Relaxed structures: P4/mmm Sr2Nb5O9(001) on Fm-3m CaF2(110)

6 cells of Sr2Nb5O9(001) on 5 of CaF2(110), with [120] along [1-11]; the film is strained by +3.6% and −2.3% in the plane and −0.2% along its normal. The learned potential PET-MAD placed the film on the substrate, for up to three pairs of terminations. DFT then relaxed up to 6 Å on each side of the interface, with the rest of the substrate held and the rest of the film rigid, and the same atoms of each slab alone.

The interface (50 Ca, 100 F, 30 Nb, 54 O and 12 Sr atoms), relaxed in r2SCAN+rVV10:
246
Lattice="-7.6747 5.4269 0 -3.8374 -10.8537 0 0 0 43.2" pbc="T T F"
F -3.835 -9.428 6.794
F -7.671 -6.854 6.802
F -3.834 -6.854 6.802
F -7.672 -4.001 6.794
F -3.835 -4.001 6.794
F -7.671 -1.427 6.802
F -3.834 -1.427 6.802
F -7.672 1.426 6.794
F -3.835 1.426 6.794
F -7.671 4 6.802
Ca -5.753 -8.141 6.981
Ca -9.591 -2.714 6.981
Ca -5.753 -2.714 6.981
Ca -1.916 -2.714 6.981
Ca -5.753 2.713 6.981
Ca -7.673 -5.427 8.653
Ca -3.836 -5.427 8.653
Ca -7.673 0 8.653
Ca -3.836 0 8.653
Ca -7.673 5.427 8.653
F -9.591 -6.776 8.758
F -5.754 -6.776 8.758
F -9.591 -4.078 8.756
F -5.754 -4.078 8.756
F -1.917 -4.078 8.756
F -9.591 -1.349 8.758
F -5.754 -1.349 8.758
F -1.916 -1.349 8.758
F -5.754 1.349 8.756
F -1.917 1.349 8.756
F -3.836 -9.499 10.639
F -7.674 -6.783 10.64
F -3.836 -6.783 10.64
F -7.673 -4.072 10.639
F -3.836 -4.072 10.639
F -7.674 -1.356 10.64
F -3.836 -1.356 10.64
F -7.673 1.355 10.639
F -3.836 1.355 10.639
F -7.674 4.071 10.64
Ca -5.755 -8.14 10.675
Ca -9.593 -2.713 10.675
Ca -5.755 -2.713 10.675
Ca -1.918 -2.713 10.675
Ca -5.755 2.713 10.675
F -5.756 -6.784 12.569
Ca -7.675 -5.427 12.569
Ca -3.837 -5.427 12.569
F -9.593 -4.07 12.569
F -5.756 -4.07 12.569
F -1.919 -4.07 12.569
F -9.593 -1.357 12.569
F -5.756 -1.357 12.569
F -1.919 -1.357 12.569
Ca -7.675 0 12.569
Ca -3.837 0 12.569
Ca 0 0 12.569
F -5.756 1.357 12.569
F -1.919 1.357 12.569
F -5.756 4.07 12.569
F -3.837 -9.497 14.488
Ca -5.756 -8.14 14.488
F -7.675 -6.784 14.488
F -3.837 -6.784 14.488
F -7.675 -4.07 14.488
F -3.837 -4.07 14.488
Ca -9.593 -2.713 14.488
Ca -5.756 -2.713 14.488
Ca -1.919 -2.713 14.488
F -7.675 -1.357 14.488
F -3.837 -1.357 14.488
F -7.675 1.357 14.488
F -3.837 1.357 14.488
Ca -5.756 2.713 14.488
F -7.675 4.07 14.488
F -5.756 -6.784 16.407
Ca -7.675 -5.427 16.407
Ca -3.837 -5.427 16.407
F -9.593 -4.07 16.407
F -5.756 -4.07 16.407
F -1.919 -4.07 16.407
F -9.593 -1.357 16.407
F -5.756 -1.357 16.407
F -1.919 -1.357 16.407
Ca -7.675 0 16.407
Ca -3.837 0 16.407
Ca 0 0 16.407
F -5.756 1.357 16.407
F -1.919 1.357 16.407
F -5.756 4.07 16.407
F -3.837 -9.497 18.326
Ca -5.756 -8.14 18.326
F -7.675 -6.784 18.326
F -3.837 -6.784 18.326
F -7.675 -4.07 18.326
F -3.837 -4.07 18.326
Ca -9.593 -2.713 18.326
Ca -5.756 -2.713 18.326
Ca -1.919 -2.713 18.326
F -7.675 -1.357 18.326
F -3.837 -1.357 18.326
F -7.675 1.357 18.326
F -3.837 1.357 18.326
Ca -5.756 2.713 18.326
F -7.675 4.07 18.326
F -5.754 -6.796 20.221
Ca -7.68 -5.451 20.238
Ca -3.82 -5.446 20.212
F -5.764 -4.102 20.238
F -1.894 -4.061 20.235
F -9.611 -1.379 20.216
F -5.736 -1.368 20.225
Ca -7.66 0.012 20.15
Ca -3.848 0.016 20.241
F -5.743 1.348 20.194
F -5.749 -9.498 20.31
F -9.623 -4.091 20.276
F -1.863 -1.35 20.303
F -5.788 4.05 20.331
Ca -7.668 5.417 20.278
F -7.724 -1.514 21.933
F -7.593 1.318 22.037
F -7.58 -6.772 22.101
F -3.838 -6.754 22.08
F -3.741 -3.991 22.088
Ca -5.751 -2.778 22.106
F -3.858 -1.391 22.149
F -7.685 -4.107 22.219
Ca -9.657 -2.796 22.186
Ca -1.825 -2.661 22.22
F -3.979 1.319 22.154
F -3.9 -9.476 22.285
Ca -5.766 -8.12 22.259
Ca -5.718 2.726 22.382
F -7.597 4.106 22.419
Ca -7.78 -0.265 23.668
Ca -3.645 -5.13 23.979
F -5.634 -4.077 24.035
F -1.596 -4.099 24.02
F -5.952 -1.52 24.049
F -9.75 -1.367 24.027
Ca -4.112 -0.086 24.004
Ca -7.365 -5.573 24.06
F -2.308 1.375 24.128
F -9.585 -4.713 24.183
F -2.063 -1.297 24.2
Ca -0.306 0.199 24.216
F -5.264 -6.781 24.289
F -6.161 1.116 24.306
F -8.443 -7.523 24.365
O -3.347 -4.337 26.197
O -4.277 -0.233 26.216
O -4.343 -9.694 26.297
O -7.013 -5.512 26.29
O -8.418 -2.434 26.301
O -7.053 3.564 26.339
Sr -5.802 -3.121 26.387
Sr -3.724 2.377 26.409
Sr -3.667 -6.943 26.517
Sr -7.584 0.82 26.598
Sr -9.479 -4.8 26.672
Sr -1.894 -1.278 26.674
O -5.693 -7.615 27.903
O -6.607 -1.165 28.029
O -9.524 -0.37 28.021
O -5.655 1.51 27.976
Nb -2.934 -4.059 28.142
O -3.869 -2.226 28.124
Nb -4.727 -0.343 28.147
O -8.745 2.319 28.133
O -8.633 -6.694 28.22
Nb -6.65 -5.779 28.221
Nb -8.502 -2.117 28.191
Nb -6.629 3.336 28.206
Nb -4.724 -9.436 28.255
O -4.837 -4.965 28.315
O -10.436 -3.043 28.295
O -2.729 0.543 28.282
O -7.551 -3.946 28.457
O -7.605 5.091 28.544
O -4.783 -9.223 30.147
O -6.7 -5.981 30.128
O -2.885 -4.066 30.083
O -8.51 -2.015 30.137
O -4.759 -0.321 30.078
O -6.72 3.075 30.124
Sr -5.705 -3.09 30.343
Sr -3.781 -6.702 30.396
Sr -9.516 -4.859 30.366
Sr -1.837 -1.305 30.375
Sr -7.642 0.545 30.429
Sr -3.781 2.33 30.389
O -5.716 -7.611 32.054
O -8.592 -6.706 32.058
O -4.755 -4.897 32.058
O -7.634 -3.993 32.054
O -10.511 -3.088 32.058
O -3.797 -2.184 32.054
O -6.673 -1.279 32.058
O -9.553 -0.375 32.054
O -2.836 0.53 32.058
O -5.716 1.434 32.054
O -8.592 2.339 32.058
O -7.634 5.052 32.054
Nb -4.752 -9.418 32.206
Nb -6.671 -5.8 32.206
Nb -2.834 -3.991 32.206
Nb -8.59 -2.182 32.206
Nb -4.752 -0.373 32.206
Nb -6.671 3.244 32.206
O -3.795 -6.704 34.123
O -9.551 -4.895 34.123
O -5.714 -3.086 34.123
O -1.876 -1.277 34.123
O -7.632 0.531 34.123
O -3.795 2.341 34.123
Nb -5.709 -7.613 34.238
Nb -7.628 -3.995 34.238
Nb -3.791 -2.187 34.238
Nb -9.546 -0.378 34.238
Nb -5.709 1.431 34.238
Nb -7.628 5.049 34.238
Nb -8.594 -6.705 34.252
Nb -4.756 -4.896 34.252
Nb -10.513 -3.087 34.252
Nb -6.675 -1.279 34.252
Nb -2.838 0.53 34.252
Nb -8.594 2.339 34.252
Nb -4.749 -9.41 36.183
Nb -6.667 -5.792 36.183
Nb -2.83 -3.984 36.183
Nb -8.586 -2.175 36.183
Nb -4.748 -0.366 36.183
Nb -6.667 3.252 36.183
O -5.717 -7.608 36.312
O -8.595 -6.703 36.287
O -4.758 -4.894 36.287
O -7.636 -3.99 36.312
O -10.514 -3.085 36.287
O -3.798 -2.181 36.312
O -6.676 -1.276 36.287
O -9.554 -0.372 36.312
O -2.839 0.533 36.287
O -5.717 1.437 36.312
O -8.595 2.342 36.287
O -7.635 5.055 36.312

The strained slab of P4/mmm Sr2Nb5O9(001) alone (30 Nb, 54 O and 12 Sr atoms), relaxed in r2SCAN+rVV10:
96
Lattice="-7.6747 5.4269 0 -3.8374 -10.8537 0 0 0 24" pbc="T T F"
O -4.68 -9.267 7.032
O -6.332 -6.089 6.965
O -2.763 -3.837 7.032
O -9.018 -2.255 6.973
O -4.413 -0.662 6.965
O -7.098 3.174 6.974
Sr -3.787 -6.786 7.319
Sr -9.71 -4.709 7.281
Sr -5.391 -3.056 7.272
Sr -1.868 -1.358 7.319
Sr -7.79 0.719 7.282
Sr -3.473 2.371 7.273
O -8.588 -6.657 8.676
O -7.541 -3.964 8.66
O -6.67 -1.231 8.673
O -5.622 1.463 8.659
Nb -6.637 -5.767 8.848
Nb -8.518 -2.156 8.844
Nb -4.719 -0.34 8.849
Nb -6.598 3.272 8.845
O -4.706 -4.906 8.925
O -9.51 -0.362 8.912
O -2.788 0.521 8.926
O -7.591 5.065 8.915
Nb -4.723 -9.428 8.993
Nb -2.804 -4.001 8.992
O -5.702 -7.635 9.087
O -10.507 -3.101 9.088
O -3.784 -2.208 9.088
O -8.588 2.326 9.088
O -6.744 -5.74 10.805
O -8.459 -2.212 10.798
O -4.827 -0.314 10.805
O -6.541 3.214 10.799
O -4.754 -9.502 10.903
O -2.835 -4.076 10.902
Sr -3.751 -6.733 11.091
Sr -9.508 -4.897 11.119
Sr -5.662 -3.099 11.12
Sr -1.831 -1.307 11.091
Sr -7.59 0.53 11.119
Sr -3.744 2.327 11.12
O -5.684 -7.631 12.778
O -8.56 -6.726 12.782
O -4.722 -4.917 12.782
O -7.602 -4.013 12.778
O -10.479 -3.108 12.782
O -3.765 -2.204 12.778
O -6.641 -1.299 12.782
O -9.521 -0.395 12.778
O -2.804 0.51 12.782
O -5.684 1.414 12.778
O -8.56 2.319 12.782
O -7.602 5.032 12.778
Nb -4.72 -9.438 12.93
Nb -6.639 -5.82 12.93
Nb -2.802 -4.011 12.93
Nb -8.558 -2.202 12.93
Nb -4.72 -0.393 12.93
Nb -6.639 3.225 12.93
O -3.763 -6.724 14.847
O -9.519 -4.915 14.847
O -5.682 -3.106 14.847
O -1.844 -1.297 14.847
O -7.6 0.512 14.847
O -3.763 2.321 14.847
Nb -5.677 -7.633 14.962
Nb -8.562 -6.725 14.976
Nb -4.724 -4.916 14.976
Nb -7.596 -4.015 14.962
Nb -10.48 -3.107 14.976
Nb -3.758 -2.206 14.962
Nb -6.643 -1.298 14.976
Nb -9.514 -0.397 14.962
Nb -2.806 0.511 14.976
Nb -5.677 1.412 14.962
Nb -8.562 2.319 14.976
Nb -7.596 5.029 14.962
Nb -4.716 -9.43 16.907
Nb -6.635 -5.812 16.907
Nb -2.798 -4.003 16.907
Nb -8.554 -2.194 16.907
Nb -4.716 -0.385 16.907
Nb -6.635 3.232 16.907
O -5.685 -7.628 17.036
O -8.563 -6.723 17.011
O -4.726 -4.914 17.011
O -7.603 -4.01 17.036
O -10.482 -3.105 17.011
O -3.766 -2.201 17.036
O -6.644 -1.296 17.011
O -9.522 -0.392 17.036
O -2.807 0.513 17.011
O -5.685 1.417 17.036
O -8.563 2.322 17.011
O -7.603 5.035 17.036

The interface (50 Ca, 100 F, 30 Nb, 54 O and 12 Sr atoms), relaxed in r2SCAN+rVV10:
246
Lattice="-7.6747 5.4269 0 -3.8374 -10.8537 0 0 0 43.2" pbc="T T F"
F -3.835 -9.428 6.714
F -7.671 -6.854 6.722
F -3.834 -6.854 6.722
F -7.672 -4.001 6.714
F -3.835 -4.001 6.714
F -7.671 -1.427 6.722
F -3.834 -1.427 6.722
F -7.672 1.426 6.714
F -3.835 1.426 6.714
F -7.671 4 6.722
Ca -5.753 -8.141 6.901
Ca -9.591 -2.714 6.901
Ca -5.753 -2.714 6.901
Ca -1.916 -2.714 6.901
Ca -5.753 2.713 6.901
Ca -7.673 -5.427 8.573
Ca -3.836 -5.427 8.573
Ca -7.673 0 8.573
Ca -3.836 0 8.573
Ca -7.673 5.427 8.573
F -9.591 -6.776 8.678
F -5.754 -6.776 8.678
F -9.591 -4.078 8.676
F -5.754 -4.078 8.676
F -1.917 -4.078 8.676
F -9.591 -1.349 8.678
F -5.754 -1.349 8.678
F -1.916 -1.349 8.678
F -5.754 1.349 8.676
F -1.917 1.349 8.676
F -3.836 -9.499 10.559
Ca -5.755 -8.14 10.595
F -7.674 -6.783 10.56
F -3.836 -6.783 10.56
F -7.673 -4.072 10.559
F -3.836 -4.072 10.559
Ca -9.593 -2.713 10.595
Ca -5.755 -2.713 10.595
Ca -1.918 -2.713 10.595
F -7.674 -1.356 10.56
F -3.836 -1.356 10.56
F -7.673 1.355 10.559
F -3.836 1.355 10.559
Ca -5.755 2.713 10.595
F -7.674 4.071 10.56
F -5.756 -6.784 12.489
Ca -7.675 -5.427 12.489
Ca -3.837 -5.427 12.489
F -9.593 -4.07 12.489
F -5.756 -4.07 12.489
F -1.919 -4.07 12.489
F -9.593 -1.357 12.489
F -5.756 -1.357 12.489
F -1.919 -1.357 12.489
Ca -7.675 0 12.489
Ca -3.837 0 12.489
Ca 0 0 12.489
F -5.756 1.357 12.489
F -1.919 1.357 12.489
F -5.756 4.07 12.489
F -3.837 -9.497 14.408
Ca -5.756 -8.14 14.408
F -7.675 -6.784 14.408
F -3.837 -6.784 14.408
F -7.675 -4.07 14.408
F -3.837 -4.07 14.408
Ca -9.593 -2.713 14.408
Ca -5.756 -2.713 14.408
Ca -1.919 -2.713 14.408
F -7.675 -1.357 14.408
F -3.837 -1.357 14.408
F -7.675 1.357 14.408
F -3.837 1.357 14.408
Ca -5.756 2.713 14.408
F -7.675 4.07 14.408
F -5.756 -6.784 16.327
Ca -7.675 -5.427 16.327
Ca -3.837 -5.427 16.327
F -9.593 -4.07 16.327
F -5.756 -4.07 16.327
F -1.919 -4.07 16.327
F -9.593 -1.357 16.327
F -5.756 -1.357 16.327
F -1.919 -1.357 16.327
Ca -7.675 0 16.327
Ca -3.837 0 16.327
Ca 0 0 16.327
F -5.756 1.357 16.327
F -1.919 1.357 16.327
F -5.756 4.07 16.327
F -3.837 -9.497 18.245
Ca -5.756 -8.14 18.245
F -7.675 -6.784 18.245
F -3.837 -6.784 18.245
F -7.675 -4.07 18.245
F -3.837 -4.07 18.245
Ca -9.593 -2.713 18.245
Ca -5.756 -2.713 18.245
Ca -1.919 -2.713 18.245
F -7.675 -1.357 18.245
F -3.837 -1.357 18.245
F -7.675 1.357 18.245
F -3.837 1.357 18.245
Ca -5.756 2.713 18.245
F -7.675 4.07 18.245
Ca -7.694 -5.444 20.128
F -9.581 -4.058 20.142
F -5.738 -4.083 20.141
F -9.576 -1.328 20.131
F -1.959 1.379 20.136
F -5.744 4.053 20.102
Ca -7.672 5.425 20.122
F -5.748 -6.756 20.194
Ca -3.828 -5.425 20.227
F -1.895 -4.048 20.249
F -5.796 -1.36 20.159
F -1.911 -1.347 20.155
Ca -7.679 -0.012 20.16
Ca -3.825 0.003 20.165
F -5.787 1.346 20.277
F -3.87 -9.402 21.906
F -3.869 -1.477 21.931
F -7.682 -4.127 21.999
Ca -9.564 -2.662 22.04
F -7.559 4.06 21.959
Ca -5.739 -8.025 22.099
F -7.863 -6.868 22.056
Ca -5.796 -2.825 22.091
Ca -1.92 -2.639 22.126
F -7.669 -1.354 22.09
F -3.687 -6.762 22.179
F -3.919 -4.162 22.199
F -3.719 1.276 22.195
Ca -5.795 2.67 22.164
F -7.727 1.381 22.352
F -5.847 -6.329 23.541
F -1.75 -0.85 23.552
Ca -3.833 -10.487 23.829
F -9.581 -3.964 23.833
Ca -7.949 -5.517 23.87
F -5.656 -1.465 23.855
Ca -3.775 -0.344 23.892
Ca -7.307 -0.083 23.993
F -5.211 -8.768 24.22
F -9.409 -0.801 24.228
F -5.428 1.203 24.197
F -6.124 4.165 24.183
Ca -4.014 -5.276 24.283
F -6.325 -4.04 24.328
F -2.959 -3.061 24.275
O -3.923 -10.023 26.272
O -3.111 -7.258 26.349
O -5.807 -6.332 26.335
O -8.633 -5.472 26.322
O -3.918 -0.913 26.271
O -6.917 -0.026 26.329
Nb -5.017 -8.246 26.373
O -2.068 -4.585 26.372
O -4.772 -3.7 26.387
O -7.791 -2.725 26.373
Nb -2.887 -2.724 26.429
O -0.994 -1.864 26.363
O -3.062 1.76 26.351
O -5.854 2.667 26.434
Nb -6.71 4.449 26.45
Nb -6.696 -4.437 26.461
Nb -8.917 -1.021 26.454
Nb -5 0.884 26.465
Nb -3.946 -9.987 28.358
Nb -2.991 -7.283 28.42
Nb -5.86 -6.372 28.41
Nb -8.717 -5.457 28.382
Nb -2.027 -4.565 28.436
Nb -4.887 -3.648 28.434
Nb -7.782 -2.751 28.433
Nb -1.05 -1.845 28.415
Nb -3.94 -0.94 28.376
Nb -6.823 -0.039 28.396
Nb -2.966 1.776 28.401
O -7.773 -7.273 28.486
O -3.943 -5.469 28.502
O -9.703 -3.663 28.462
O -5.856 -1.842 28.466
O -2.021 -0.04 28.457
O -7.782 1.765 28.497
Nb -5.86 2.677 28.468
Nb -4.916 -8.189 30.404
Nb -6.825 -4.564 30.406
Nb -2.982 -2.747 30.408
Nb -8.751 -0.947 30.411
Nb -4.911 0.857 30.407
Nb -6.823 4.492 30.407
O -3.941 -9.983 30.528
O -3.937 -0.939 30.536
O -2.989 -7.286 30.583
O -5.859 -6.37 30.567
O -8.744 -5.462 30.567
O -2.022 -4.558 30.582
O -4.904 -3.654 30.595
O -7.779 -2.75 30.579
O -1.068 -1.841 30.588
O -6.824 -0.048 30.572
O -2.984 1.758 30.577
O -5.855 2.68 30.602
Sr -7.722 -7.272 32.273
Sr -3.885 -5.463 32.273
Sr -9.641 -3.654 32.273
Sr -5.804 -1.845 32.273
Sr -1.967 -0.036 32.273
Sr -7.723 1.773 32.273
O -4.952 -8.181 32.5
O -6.87 -4.563 32.5
O -3.033 -2.754 32.5
O -8.789 -0.945 32.5
O -4.951 0.864 32.5
O -6.87 4.482 32.5
Nb -4.812 -8.128 34.437
O -2.97 -7.243 34.418
O -8.726 -5.434 34.418
Nb -6.731 -4.51 34.437
O -4.889 -3.625 34.418
Nb -2.893 -2.701 34.437
O -1.051 -1.816 34.418
Nb -8.649 -0.892 34.437
O -6.807 -0.007 34.418
Nb -4.812 0.917 34.437
O -2.97 1.802 34.418
Nb -6.731 4.535 34.437
O -3.84 -9.924 34.45
O -5.759 -6.306 34.45
O -1.922 -4.497 34.45
O -7.678 -2.688 34.45
O -3.84 -0.879 34.45
O -5.759 2.739 34.45
Sr -7.517 -7.193 36.059
Sr -3.68 -5.384 36.059
Sr -9.436 -3.575 36.059
Sr -5.598 -1.766 36.059
Sr -1.761 0.043 36.059
Sr -7.517 1.852 36.059
O -5.103 -8.244 36.369
O -7.022 -4.626 36.369
O -3.184 -2.817 36.369
O -8.941 -1.008 36.369
O -5.103 0.801 36.369
O -7.022 4.419 36.369

The strained slab of P4/mmm Sr2Nb5O9(001) alone (30 Nb, 54 O and 12 Sr atoms), relaxed in r2SCAN+rVV10:
96
Lattice="-7.6747 5.4269 0 -3.8374 -10.8537 0 0 0 24" pbc="T T F"
O -3.937 -10.022 7.008
O -2.979 -7.309 7.025
O -5.856 -6.404 7.008
O -8.735 -5.501 7.025
O -2.018 -4.595 7.008
O -4.898 -3.691 7.025
O -7.774 -2.786 7.008
O -1.061 -1.882 7.025
O -3.937 -0.977 7.008
O -6.816 -0.074 7.025
O -2.979 1.736 7.025
O -5.855 2.641 7.008
Nb -4.899 -8.214 7.113
Nb -6.816 -4.596 7.113
Nb -2.98 -2.787 7.113
Nb -8.735 -0.978 7.112
Nb -4.898 0.831 7.113
Nb -6.817 4.449 7.112
Nb -3.937 -10.023 9.063
O -7.775 -7.31 9.143
Nb -2.974 -7.308 9.057
Nb -5.856 -6.404 9.063
Nb -8.732 -5.5 9.057
O -3.938 -5.501 9.143
Nb -2.018 -4.596 9.063
O -9.694 -3.692 9.143
Nb -4.893 -3.691 9.057
Nb -7.775 -2.786 9.063
O -5.856 -1.883 9.143
Nb -1.055 -1.881 9.057
Nb -3.937 -0.978 9.063
Nb -6.814 -0.073 9.057
O -2.019 -0.074 9.143
O -7.775 1.735 9.143
Nb -2.975 1.736 9.057
Nb -5.857 2.641 9.063
Nb -4.904 -8.216 11.069
Nb -6.823 -4.598 11.069
Nb -2.985 -2.789 11.069
Nb -8.741 -0.98 11.069
Nb -4.904 0.829 11.069
Nb -6.823 4.447 11.069
O -3.937 -10.021 11.221
O -2.983 -7.313 11.24
O -5.856 -6.403 11.221
O -8.739 -5.504 11.24
O -2.018 -4.594 11.221
O -4.902 -3.695 11.24
O -7.774 -2.785 11.221
O -1.065 -1.886 11.24
O -3.937 -0.976 11.221
O -6.82 -0.077 11.24
O -2.983 1.732 11.24
O -5.856 2.642 11.221
Sr -7.718 -7.308 12.93
Sr -3.881 -5.499 12.93
Sr -9.637 -3.69 12.93
Sr -5.8 -1.881 12.93
Sr -1.962 -0.072 12.93
Sr -7.718 1.737 12.93
O -4.947 -8.217 13.157
O -6.866 -4.599 13.157
O -3.029 -2.79 13.157
O -8.785 -0.981 13.157
O -4.947 0.828 13.157
O -6.866 4.446 13.157
O -3.836 -9.959 15.107
Nb -4.808 -8.163 15.094
O -2.966 -7.279 15.075
O -5.755 -6.341 15.107
O -8.722 -5.47 15.075
Nb -6.727 -4.545 15.094
O -1.918 -4.532 15.107
O -4.885 -3.661 15.075
O -7.674 -2.723 15.107
Nb -2.889 -2.736 15.094
O -1.047 -1.852 15.075
Nb -8.645 -0.927 15.094
O -3.836 -0.914 15.107
O -6.803 -0.043 15.075
Nb -4.808 0.882 15.094
O -2.966 1.766 15.075
O -5.755 2.703 15.107
Nb -6.727 4.5 15.094
Sr -7.513 -7.228 16.716
Sr -3.676 -5.419 16.716
Sr -9.432 -3.61 16.716
Sr -5.594 -1.801 16.716
Sr -1.757 0.008 16.716
Sr -7.513 1.817 16.716
O -5.099 -8.279 17.026
O -7.018 -4.661 17.026
O -3.18 -2.852 17.026
O -8.936 -1.043 17.026
O -5.099 0.766 17.026
O -7.018 4.383 17.026
